Relaxed crystal structures

YNbO2(SeO3)2 (Cmce), relaxed in r2SCAN:
{"group": "Cmce", "cell": {"a": 7.582, "b": 7.964, "c": 21.573}, "sites": [["Y", "8d", 0.246, 0, 0], ["Nb", "8e", 0.25, -0.0016, 0.25], ["Se", "8f", 0, 0.147, 0.1326], ["Se", "8f", 0, 0.1851, 0.4026], ["O", "8e", 0.25, 0.2729, 0.25], ["O", "8f", 0, 0.0138, 0.5655], ["O", "8f", 0, 0.0241, 0.2713], ["O", "8f", 0, 0.0753, 0.0581], ["O", "16g", 0.1759, 0.0295, 0.1581], ["O", "16g", 0.1753, 0.2469, 0.9459]]}
